Relaxed structures from a DFT study of an interstitial N2 molecule in amorphous In-Zn oxide (In:Zn = 1:5)

They can include metastable forms and reference structures, such as a clean host or a free molecule. Learned potentials proposed many of the starting structures, and made any amorphous part.

A periodic cell (In12N2O78Zn60), relaxed in r2SCAN:
152
Lattice="12.2896 0 0 0 12.2896 0 0 0 12.2896" pbc="T T T"
Zn 5.797 0.154 0.119
O 3.898 0.5 0.207
Zn 6.858 3.24 0.241
Zn 9.2 5.643 0.182
O 0.817 8.089 0.332
O 0.464 1.437 0.622
Zn 11.262 8.855 0.579
O 10.128 0.456 0.738
O 7.176 1.326 0.726
O 10.548 6.985 0.698
O 9.206 9.558 0.651
N 10.566 4.067 0.832
O 6.536 7.367 0.925
O 6.532 10.768 0.934
Zn 2.419 5.076 0.962
O 5.786 4.589 1.218
Zn 4.595 7.831 1.214
O 2.981 3.227 1.308
Zn 2.774 11.694 1.298
Zn 7.571 8.938 1.371
N 11.261 3.612 1.55
O 0.719 5.65 1.704
O 11.629 10.528 1.727
Zn 9.699 11.082 1.699
O 3.354 6.606 2.039
Zn 1.505 7.433 1.994
Zn 11.184 1.227 2.135
Zn 1.497 2.219 2.108
O 8.642 5.458 2.116
Zn 6.769 5.939 2.282
Zn 8.03 1.05 2.42
Zn 4.724 3.45 2.374
Zn 10.146 6.857 2.569
O 4.787 9.169 2.67
Zn 6.144 10.637 2.799
O 2.788 11.273 3.113
O 0.383 0.919 3.277
O 7.422 2.696 3.26
O 7.453 9.147 3.305
O 9.015 11.868 3.349
O 4.46 1.88 3.493
O 10.207 2.321 3.514
Zn 0.342 5.085 3.51
O 1.323 8.659 3.473
Zn 3.115 9.376 3.511
Zn 12.017 9.778 3.458
In 9.04 4.052 3.682
O 10.474 8.509 3.706
O 1.233 3.323 3.751
Zn 3.504 6.116 3.929
O 10.747 5.588 3.951
Zn 9.071 9.895 4.039
Zn 4.119 0.047 4.098
Zn 5.714 8.201 4.08
O 4.414 4.46 4.154
O 5.977 11.867 4.251
Zn 1.346 11.987 4.333
O 6.739 6.479 4.37
Zn 6.34 1.634 4.482
Zn 11.996 2.455 4.584
O 1.696 5.827 4.744
Zn 9.485 0.915 4.819
In 3.044 2.829 4.796
O 3.724 7.861 4.915
Zn 10.946 7.278 5.185
Zn 1.756 7.745 5.173
O 0.063 10.744 5.215
O 2.757 0.676 5.363
In 6.078 4.734 5.468
O 8.275 4.142 5.723
O 7.881 0.784 5.877
O 11.017 1.475 5.929
O 6.043 9.1 5.869
O 8.691 9.823 5.926
In 7.75 7.842 5.977
O 5.829 2.694 6.061
In 6.815 11.152 6.144
O 11.548 4.17 6.227
O 0.205 7.535 6.323
O 9.548 6.941 6.493
Zn 11.794 12.138 6.481
O 2.254 3.489 6.582
Zn 9.832 5.011 6.561
In 0.952 5.276 6.638
Zn 4.284 8.707 6.653
Zn 0.507 9.46 6.652
O 2.56 9.749 6.691
O 5.059 5.663 7.019
Zn 2.78 11.739 6.963
O 4.891 11.822 7.057
In 7.772 2.488 7.197
Zn 4.993 1.428 7.34
Zn 11.143 2.686 7.495
O 1.107 0.44 7.604
Zn 3.648 4.574 7.671
Zn 9.407 10.237 7.686
O 10.642 11.647 7.971
O 7.384 7.331 8.053
O 7.469 10.698 8.166
In 2.003 2.213 8.339
O 2.097 5.583 8.309
O 4.054 2.763 8.427
O 9.476 2.334 8.483
O 0.403 9.809 8.542
O 6.57 1.413 8.599
O 7.116 4.088 8.636
O 10.033 5.034 8.592
Zn 6.215 5.812 8.565
O 4.772 8.984 8.596
Zn 2.366 9.512 8.687
Zn 6.727 9.001 8.801
O 0.162 3.097 8.887
In 9.299 6.93 8.889
Zn 4.787 11.001 8.861
Zn 0.203 11.652 9.023
O 9.814 8.9 9.137
O 2.9 11.368 9.133
Zn 10.041 0.667 9.27
Zn 5.754 2.93 9.519
Zn 11.75 4.906 9.52
Zn 7.156 12.144 9.477
Zn 8.748 3.946 9.753
Zn 11.811 8.654 9.786
O 2.361 8.181 10.015
Zn 1.8 6.302 10.069
O 12.071 6.784 10.111
Zn 4.249 7.803 10.174
O 5.509 6.353 10.331
O 11.758 0.56 10.384
O 2.288 1.823 10.484
O 5.61 11.568 10.546
O 8.787 12.083 10.529
O 8.552 6.076 10.747
O 7.253 9.006 10.718
Zn 2.899 12.216 10.825
In 9.147 10.013 10.889
In 0.341 2.423 11.031
O 11.277 10.007 11.185
O 5.237 3.17 11.308
O 12.185 4.397 11.325
Zn 7.028 7.118 11.319
O 8.529 3.179 11.495
O 2.915 5.505 11.455
Zn 5.733 9.931 11.638
Zn 4.766 5.065 11.651
Zn 2.164 9.123 11.736
Zn 8.826 1.296 11.845
Zn 3.548 2.402 11.914
O 4.174 8.85 11.913
O 1.785 11.04 12.055
Zn 12.214 6.232 12.162
In 12.05 11.74 12.229

A periodic cell (In12N2O78Zn60), relaxed in HSE06:
152
Lattice="12.2896 0 0 0 12.2896 0 0 0 12.2896" pbc="T T T"
Zn 5.789 0.15 0.126
O 3.892 0.499 0.21
Zn 6.856 3.223 0.217
Zn 9.194 5.718 0.205
O 0.828 8.087 0.333
O 0.46 1.43 0.606
Zn 11.278 8.862 0.577
O 9.194 9.561 0.641
O 10.129 0.448 0.733
O 7.176 1.315 0.727
O 10.566 6.999 0.731
N 10.522 4.065 0.828
O 6.541 7.367 0.932
O 6.5 10.763 0.948
Zn 2.425 5.082 0.954
O 5.798 4.571 1.213
Zn 4.601 7.842 1.22
O 2.984 3.231 1.301
Zn 2.771 11.676 1.289
Zn 7.557 8.956 1.375
N 11.238 3.604 1.506
O 0.725 5.641 1.705
O 11.636 10.532 1.724
Zn 9.71 11.073 1.689
O 3.363 6.604 2.043
Zn 1.515 7.423 1.986
Zn 11.191 1.209 2.127
Zn 1.491 2.232 2.087
O 8.649 5.461 2.143
Zn 6.777 5.923 2.268
Zn 8.056 1.057 2.409
Zn 4.71 3.464 2.378
Zn 10.15 6.858 2.598
O 4.791 9.155 2.689
Zn 6.14 10.625 2.821
O 2.812 11.27 3.109
O 0.402 0.911 3.254
O 7.458 2.682 3.278
O 7.457 9.15 3.308
O 9.036 11.864 3.343
O 4.457 1.898 3.51
O 10.218 2.325 3.498
Zn 0.348 5.08 3.51
O 1.334 8.655 3.461
Zn 3.124 9.375 3.531
Zn 12.023 9.767 3.458
O 1.238 3.313 3.75
In 9.054 4.049 3.695
O 10.476 8.516 3.721
Zn 3.506 6.116 3.934
O 10.752 5.577 3.962
Zn 4.121 0.066 4.099
Zn 5.723 8.197 4.096
Zn 9.065 9.897 4.055
O 4.419 4.461 4.168
O 5.977 11.873 4.261
Zn 1.365 11.986 4.318
O 6.741 6.48 4.401
Zn 6.347 1.641 4.485
Zn 12.006 2.416 4.551
O 1.698 5.815 4.749
Zn 9.484 0.922 4.816
In 3.038 2.834 4.795
O 3.72 7.859 4.927
Zn 10.938 7.276 5.201
Zn 1.752 7.731 5.153
O 0.081 10.754 5.21
O 2.757 0.685 5.364
In 6.081 4.736 5.477
O 8.28 4.141 5.721
O 7.886 0.782 5.883
O 11.032 1.476 5.914
O 6.048 9.105 5.877
O 8.677 9.818 5.935
In 7.745 7.848 5.994
O 5.849 2.702 6.063
In 6.809 11.159 6.148
O 11.537 4.207 6.264
O 0.213 7.543 6.31
O 9.533 6.952 6.5
Zn 11.806 12.144 6.479
O 2.249 3.48 6.574
Zn 9.813 5.026 6.588
In 0.955 5.269 6.63
Zn 0.518 9.461 6.65
Zn 4.284 8.726 6.655
O 2.563 9.755 6.695
O 5.066 5.637 7.028
Zn 2.782 11.742 6.963
O 4.891 11.827 7.059
In 7.773 2.485 7.193
Zn 5.006 1.434 7.332
Zn 11.151 2.693 7.48
O 1.116 0.448 7.608
Zn 3.639 4.565 7.664
Zn 9.4 10.238 7.693
O 10.647 11.642 7.957
O 7.385 7.335 8.059
O 7.462 10.703 8.155
In 1.994 2.22 8.339
O 2.082 5.566 8.298
O 4.037 2.748 8.416
O 9.481 2.328 8.456
O 0.396 9.806 8.54
O 6.579 1.414 8.591
O 7.114 4.082 8.632
O 10.013 5.052 8.621
Zn 6.222 5.81 8.566
O 4.776 8.996 8.601
Zn 2.357 9.525 8.69
Zn 6.727 9.009 8.8
O 0.161 3.088 8.889
In 9.275 6.933 8.917
Zn 4.774 11.008 8.863
Zn 0.202 11.653 9.013
O 9.802 8.893 9.149
O 2.893 11.372 9.142
Zn 10.046 0.661 9.255
Zn 5.744 2.922 9.502
Zn 11.737 4.901 9.533
Zn 7.153 12.141 9.472
Zn 8.744 3.92 9.742
Zn 11.805 8.65 9.783
O 2.364 8.183 10.005
Zn 1.802 6.306 10.054
O 12.077 6.779 10.121
Zn 4.25 7.816 10.173
O 5.503 6.357 10.325
O 11.759 0.558 10.384
O 2.278 1.83 10.481
O 5.612 11.575 10.543
O 8.792 12.068 10.51
O 7.252 9.021 10.716
O 8.541 6.11 10.772
Zn 2.878 12.226 10.83
In 9.147 10.011 10.893
In 0.339 2.417 11.024
O 11.268 10.008 11.187
O 5.23 3.168 11.293
O 12.186 4.378 11.327
Zn 7.002 7.14 11.316
O 8.521 3.144 11.47
O 2.916 5.514 11.45
Zn 4.762 5.057 11.627
Zn 5.731 9.941 11.633
Zn 2.167 9.116 11.729
Zn 8.816 1.271 11.839
Zn 3.547 2.397 11.91
O 4.176 8.851 11.915
O 1.773 11.036 12.052
Zn 12.214 6.227 12.168
In 12.045 11.738 12.22

A periodic cell (In12O78Zn60), relaxed in r2SCAN:
150
Lattice="12.2896 0 0 0 12.2896 0 0 0 12.2896" pbc="T T T"
Zn 5.779 0.127 0.067
O 3.881 0.5 0.162
Zn 6.861 3.229 0.255
O 0.813 8.067 0.348
O 0.378 1.531 0.641
O 10.486 6.917 0.601
Zn 11.233 8.797 0.577
O 9.212 9.56 0.648
O 10.127 0.434 0.73
O 7.172 1.305 0.651
O 6.567 7.332 0.919
O 6.524 10.765 0.947
Zn 2.441 5.035 0.994
O 5.778 4.554 1.226
Zn 4.623 7.77 1.215
O 2.996 3.188 1.332
Zn 2.818 11.677 1.295
Zn 7.601 8.903 1.375
O 0.693 5.567 1.67
O 11.639 10.493 1.711
Zn 9.732 11.068 1.712
O 8.743 5.227 1.949
Zn 11.199 1.351 2.049
O 3.337 6.566 2.029
Zn 1.48 7.378 1.997
Zn 1.516 2.191 2.123
Zn 6.914 5.862 2.179
Zn 7.976 0.934 2.35
Zn 4.725 3.419 2.395
Zn 10.152 6.717 2.447
O 4.791 9.11 2.665
Zn 6.136 10.586 2.807
O 2.814 11.24 3.106
O 0.401 0.883 3.232
O 7.475 2.569 3.255
O 7.455 9.109 3.303
O 9.004 11.844 3.344
O 10.325 2.365 3.445
Zn 12.012 9.746 3.447
O 4.465 1.849 3.52
Zn 0.313 5.032 3.498
O 1.322 8.63 3.458
Zn 3.117 9.337 3.493
In 9.057 3.987 3.616
O 10.473 8.467 3.632
O 1.247 3.297 3.763
O 10.733 5.574 3.932
Zn 3.493 6.083 3.934
Zn 9.087 9.846 4.017
Zn 4.121 0.015 4.128
Zn 5.716 8.131 4.06
O 4.405 4.43 4.17
O 6.779 6.43 4.321
O 5.978 11.825 4.255
Zn 1.342 11.952 4.304
Zn 6.356 1.588 4.495
Zn 12.03 2.408 4.591
O 1.673 5.805 4.721
Zn 9.491 0.92 4.757
In 3.045 2.795 4.825
O 3.709 7.835 4.917
Zn 10.937 7.276 5.128
Zn 1.741 7.721 5.161
O 0.058 10.73 5.219
O 2.739 0.639 5.371
In 6.105 4.704 5.444
O 8.292 4.09 5.677
O 6.033 9.076 5.842
O 7.904 0.762 5.868
O 10.988 1.483 5.926
In 7.741 7.824 5.937
O 8.697 9.8 5.906
O 5.833 2.665 6.066
In 6.829 11.125 6.142
O 11.573 4.155 6.223
O 0.185 7.527 6.302
O 9.537 6.934 6.447
Zn 9.844 5.008 6.473
Zn 11.783 12.145 6.47
O 2.233 3.456 6.611
In 0.96 5.279 6.641
Zn 4.276 8.725 6.639
Zn 0.508 9.444 6.663
O 2.556 9.755 6.716
O 5.086 5.609 7.005
Zn 2.751 11.751 6.991
O 4.894 11.797 7.063
In 7.782 2.461 7.19
Zn 4.989 1.402 7.345
Zn 11.124 2.729 7.516
O 1.065 0.468 7.641
Zn 3.669 4.526 7.646
Zn 9.427 10.18 7.671
O 7.345 7.315 8.013
O 10.644 11.61 7.961
O 7.497 10.659 8.16
O 2.17 5.621 8.258
In 1.953 2.236 8.412
O 9.477 2.32 8.508
O 4.028 2.714 8.451
O 10.009 5.018 8.504
O 6.578 1.384 8.6
O 7.097 4.056 8.637
Zn 6.196 5.792 8.575
O 4.772 8.987 8.596
O 0.407 9.762 8.566
Zn 2.375 9.504 8.71
In 9.242 6.898 8.838
Zn 6.726 8.981 8.809
Zn 4.773 11.002 8.877
O 0.125 3.193 8.983
Zn 0.173 11.613 9.029
O 9.846 8.842 9.126
O 2.884 11.388 9.144
Zn 10.032 0.631 9.252
Zn 5.742 2.893 9.515
Zn 7.172 12.107 9.463
Zn 11.611 4.928 9.602
Zn 8.723 3.958 9.744
Zn 11.826 8.58 9.81
Zn 1.877 6.282 10.035
O 2.398 8.171 10.044
O 12.181 6.697 10.171
Zn 4.302 7.826 10.188
O 11.736 0.545 10.393
O 5.532 6.343 10.366
O 5.652 11.497 10.54
O 8.792 12.069 10.531
O 2.152 1.88 10.553
O 8.62 5.98 10.69
O 7.285 8.931 10.72
Zn 2.796 12.258 10.823
In 9.16 9.981 10.877
In 0.145 2.479 11.08
O 11.285 9.966 11.177
O 5.24 3.145 11.306
O 2.848 5.317 11.424
Zn 7.157 7.01 11.356
O 11.436 4.311 11.504
O 8.615 3.257 11.588
Zn 4.752 5.038 11.627
Zn 5.781 9.871 11.657
Zn 8.855 1.307 11.838
Zn 2.167 9.108 11.769
Zn 3.513 2.422 11.895
O 4.186 8.83 11.942
O 1.768 11.042 12.072
Zn 12.18 6.179 12.197
In 12.031 11.721 12.236
Zn 9.569 5.09 12.255
